Relaxed surfaces of OsNi3P2 (P-4m2)

Miller indices refer to the conventional cell with roughly a = 3.7 Å, c = 5.2 Å. A slab's termination, or an adsorbate's site, needn't be the most stable one. Unless it was free, the lattice is the bulk crystal's, which may come from another functional.

A (101) slab (9 Ni, 3 Os and 6 P atoms), relaxed in RPBE with the first 10 atoms held:
18
Lattice="3.7973 0 0 0 6.5972 0 0 0 22.143" pbc="T T F"
Os 0 0.009 5.98
Ni 1.899 3.315 6.333
P 1.899 1.101 6.66
P 0 4.434 6.698
Ni 0 2.168 7.524
Ni 1.899 5.556 7.522
Ni 1.899 1.113 9.045
Os 0 4.411 9.045
P 0 2.208 9.816
P 1.899 5.522 9.827
Ni 0 0.023 10.622
Ni 1.899 3.332 10.628
Ni 1.899 5.52 12.141
Os 0 2.241 12.168
P 0 0.051 12.926
P 1.899 3.316 12.972
Ni 0 4.509 13.438
Ni 1.899 1.042 13.503

A (101) slab with N added as an adsorbate (1 N, 18 Ni, 6 Os and 12 P atoms), relaxed in RPBE with the first 20 atoms held:
37
Lattice="-7.5946 0 0 -3.7973 -6.5972 0 0 0 22.143" pbc="T T F"
Ni -9.493 -5.562 6.152
Ni -5.696 -5.562 6.152
Ni -7.595 -2.093 6.215
Ni -3.797 -2.093 6.215
P -7.595 -6.553 6.733
P -3.797 -6.553 6.733
P -5.696 -3.286 6.685
P -1.899 -3.286 6.685
Os -7.595 -4.361 7.484
Os -3.797 -4.361 7.484
Ni -5.696 -1.084 7.513
Ni -1.899 -1.084 7.513
Ni -7.595 -6.577 9.045
Ni -3.797 -6.577 9.045
Ni -5.696 -3.279 9.045
Ni -1.899 -3.279 9.045
P -7.595 -4.389 9.827
P -3.797 -4.389 9.827
P -5.696 -1.076 9.816
P -1.899 -1.076 9.816
Ni -9.51 -5.483 10.633
Ni -5.679 -5.483 10.633
Os -7.595 -2.18 10.624
Os -3.797 -2.198 10.643
Ni -7.595 -4.428 12.096
Ni -3.797 -4.456 12.165
Ni -5.715 -1.028 12.164
Ni -1.88 -1.028 12.164
P -9.461 -5.477 12.957
P -5.728 -5.477 12.957
P -7.595 -2.206 12.952
P -3.797 -2.141 12.979
Ni -5.691 -3.277 13.257
Ni -1.903 -3.277 13.257
Os -7.595 -6.569 13.683
Os -3.797 -6.592 13.809
N -3.797 -6.57 15.485

A (101) slab with N added as an adsorbate (1 N, 18 Ni, 6 Os and 12 P atoms), relaxed in RPBE with the first 20 atoms held:
37
Lattice="-7.5946 0 0 -3.7973 -6.5972 0 0 0 22.143" pbc="T T F"
Ni -9.493 -5.562 6.152
Ni -5.696 -5.562 6.152
Ni -7.595 -2.093 6.215
Ni -3.797 -2.093 6.215
P -7.595 -6.553 6.733
P -3.797 -6.553 6.733
P -5.696 -3.286 6.685
P -1.899 -3.286 6.685
Os -7.595 -4.361 7.484
Os -3.797 -4.361 7.484
Ni -5.696 -1.084 7.513
Ni -1.899 -1.084 7.513
Ni -7.595 -6.577 9.045
Ni -3.797 -6.577 9.045
Ni -5.696 -3.279 9.045
Ni -1.899 -3.279 9.045
P -7.595 -4.389 9.827
P -3.797 -4.389 9.827
P -5.696 -1.076 9.816
P -1.899 -1.076 9.816
Ni -9.493 -5.463 10.465
Ni -5.696 -5.486 10.463
Os -7.626 -2.201 10.674
Os -3.766 -2.201 10.674
Ni -7.456 -4.582 12.083
Ni -3.936 -4.582 12.083
Ni -5.696 -0.989 12.08
Ni -1.899 -0.714 12.258
Ni -1.899 -3.164 12.619
P -9.493 -5.372 12.661
P -7.574 -2.035 13.024
P -3.818 -2.035 13.024
Ni -5.696 -3.284 13.176
P -5.696 -5.478 13.653
Os -11.101 -6.498 13.927
Os -7.885 -6.498 13.927
N -9.493 -6.479 14.943

A (101) slab with O added as an adsorbate (18 Ni, 1 O, 6 Os and 12 P atoms), relaxed in RPBE with the first 20 atoms held:
37
Lattice="-7.5946 0 0 -3.7973 -6.5972 0 0 0 22.143" pbc="T T F"
Ni -9.493 -5.562 6.152
Ni -5.696 -5.562 6.152
Ni -7.595 -2.093 6.215
Ni -3.797 -2.093 6.215
P -7.595 -6.553 6.733
P -3.797 -6.553 6.733
P -5.696 -3.286 6.685
P -1.899 -3.286 6.685
Os -7.595 -4.361 7.484
Os -3.797 -4.361 7.484
Ni -5.696 -1.084 7.513
Ni -1.899 -1.084 7.513
Ni -7.595 -6.577 9.045
Ni -3.797 -6.577 9.045
Ni -5.696 -3.279 9.045
Ni -1.899 -3.279 9.045
P -7.595 -4.389 9.827
P -3.797 -4.389 9.827
P -5.696 -1.076 9.816
P -1.899 -1.076 9.816
Ni -9.504 -5.476 10.624
Ni -5.685 -5.476 10.624
Os -7.595 -2.19 10.629
Os -3.797 -2.196 10.642
Ni -3.797 -4.477 12.147
Ni -7.595 -4.445 12.09
Ni -5.732 -1.009 12.158
Ni -1.863 -1.009 12.158
P -9.486 -5.484 12.972
P -5.703 -5.484 12.971
P -7.595 -2.154 12.965
P -3.797 -2.139 12.977
Ni -5.703 -3.276 13.229
Ni -1.892 -3.276 13.229
Os -7.595 -6.566 13.68
Os -3.798 -6.579 13.85
O -3.8 -6.561 15.584
